Relaxed structures: P63/mmc MnTe(10-10) on Fd-3m Si(111)

5 cells of MnTe(10-10) on 10 of Si(111), with [2-42-3] along [2-31]; the film is strained by −0.8% and −4.7% in the plane and +2.3% along its normal. The learned potential PET-MAD placed the film on the substrate, for up to three pairs of terminations. DFT then relaxed up to 6 Å on each side of the interface, with the rest of the substrate held and the rest of the film rigid, and the same atoms of each slab alone.

The strained slab of P63/mmc MnTe(10-10) alone (70 Mn and 70 Te atoms), relaxed in r2SCAN+rVV10:
140
Lattice="-1.9202 9.9774 0 -11.5209 -6.6516 0 0 0 38.4" pbc="T T F"
Te -10.508 -2.428 6.884
Te -3.213 -0.435 6.884
Te -6.285 2.225 6.885
Te -9.357 4.887 6.885
Te -2.06 6.884 6.884
Mn -9.926 -4.803 8.265
Mn -8.021 -2.713 8.264
Mn -11.094 -0.052 8.264
Mn -5.701 -0.149 8.265
Mn -3.797 1.942 8.263
Mn -8.774 2.513 8.266
Mn -1.477 4.509 8.265
Mn -6.869 4.603 8.264
Mn -4.549 7.168 8.265
Mn -2.645 9.26 8.264
Te -5.325 -2.761 9.336
Te -8.398 -0.1 9.337
Te -1.101 1.896 9.336
Te -11.47 2.562 9.337
Te -4.173 4.555 9.336
Te -8.973 -3.758 10.708
Te -12.045 -1.097 10.708
Te -4.748 0.898 10.708
Te -7.82 3.559 10.708
Te -3.596 8.215 10.707
Mn -11.577 -3.612 11.871
Mn -4.281 -1.617 11.87
Mn -9.439 -1.242 11.869
Mn -2.142 0.752 11.869
Mn -7.353 1.044 11.87
Mn -12.511 1.418 11.869
Mn -5.215 3.413 11.869
Mn -10.425 3.705 11.87
Mn -3.129 5.7 11.87
Mn -8.287 6.074 11.87
Te -11.084 -6.086 13.136
Te -6.86 -1.43 13.136
Te -9.932 1.231 13.136
Te -2.635 3.226 13.136
Te -5.707 5.887 13.136
Te -10.509 -2.427 14.328
Te -3.212 -0.432 14.328
Te -6.284 2.229 14.328
Te -9.357 4.89 14.328
Te -2.06 6.885 14.328
Mn -10.028 -4.922 15.555
Mn -7.914 -2.594 15.554
Mn -5.803 -0.266 15.555
Mn -10.987 0.066 15.554
Mn -3.69 2.062 15.554
Mn -8.876 2.394 15.555
Mn -1.579 4.39 15.555
Mn -6.762 4.722 15.554
Mn -4.651 7.05 15.555
Mn -2.538 9.378 15.554
Te -5.324 -2.76 16.781
Te -8.396 -0.1 16.781
Te -1.099 1.896 16.781
Te -11.468 2.561 16.781
Te -4.171 4.557 16.781
Te -8.973 -3.757 17.973
Te -12.045 -1.097 17.973
Te -4.748 0.899 17.973
Te -7.82 3.559 17.973
Te -3.596 8.215 17.973
Mn -11.564 -3.592 19.2
Mn -4.267 -1.597 19.2
Mn -9.45 -1.264 19.199
Mn -2.154 0.732 19.199
Mn -7.34 1.064 19.2
Mn -12.523 1.397 19.199
Mn -5.226 3.392 19.199
Mn -10.412 3.725 19.2
Mn -3.115 5.72 19.2
Mn -8.298 6.053 19.199
Te -11.084 -6.086 20.426
Te -6.86 -1.43 20.426
Te -9.932 1.231 20.426
Te -2.635 3.226 20.426
Te -5.707 5.887 20.426
Te -10.509 -2.427 21.618
Te -3.212 -0.432 21.618
Te -6.284 2.229 21.618
Te -9.357 4.89 21.618
Te -2.06 6.885 21.618
Mn -10.028 -4.922 22.845
Mn -7.914 -2.594 22.844
Mn -5.803 -0.266 22.845
Mn -10.987 0.066 22.844
Mn -3.69 2.062 22.844
Mn -8.876 2.394 22.845
Mn -1.579 4.39 22.845
Mn -6.762 4.722 22.844
Mn -4.651 7.05 22.845
Mn -2.538 9.378 22.844
Te -5.324 -2.76 24.071
Te -8.396 -0.1 24.071
Te -1.099 1.896 24.071
Te -11.468 2.561 24.071
Te -4.171 4.557 24.071
Te -8.973 -3.757 25.263
Te -12.045 -1.097 25.263
Te -4.748 0.899 25.263
Te -7.82 3.559 25.263
Te -3.596 8.215 25.263
Mn -11.559 -3.581 26.545
Mn -4.263 -1.586 26.545
Mn -9.456 -1.27 26.543
Mn -2.16 0.726 26.543
Mn -7.335 1.075 26.545
Mn -12.529 1.391 26.543
Mn -5.232 3.386 26.543
Mn -10.407 3.736 26.545
Mn -3.11 5.731 26.545
Mn -8.304 6.047 26.543
Te -11.084 -6.085 27.765
Te -6.859 -1.429 27.765
Te -9.932 1.232 27.765
Te -2.635 3.227 27.765
Te -5.707 5.888 27.765
Te -10.51 -2.428 29.116
Te -3.213 -0.433 29.116
Te -6.285 2.228 29.116
Te -9.358 4.889 29.116
Te -2.061 6.884 29.116
Mn -10.111 -5.022 30.268
Mn -7.831 -2.494 30.263
Mn -5.887 -0.366 30.268
Mn -10.903 0.167 30.263
Mn -3.607 2.162 30.263
Mn -8.959 2.295 30.268
Mn -1.663 4.29 30.268
Mn -6.679 4.823 30.263
Mn -4.735 6.951 30.268
Mn -2.455 9.479 30.263
Te -5.322 -2.763 31.709
Te -8.394 -0.103 31.709
Te -1.097 1.893 31.709
Te -11.466 2.558 31.709
Te -4.169 4.553 31.709
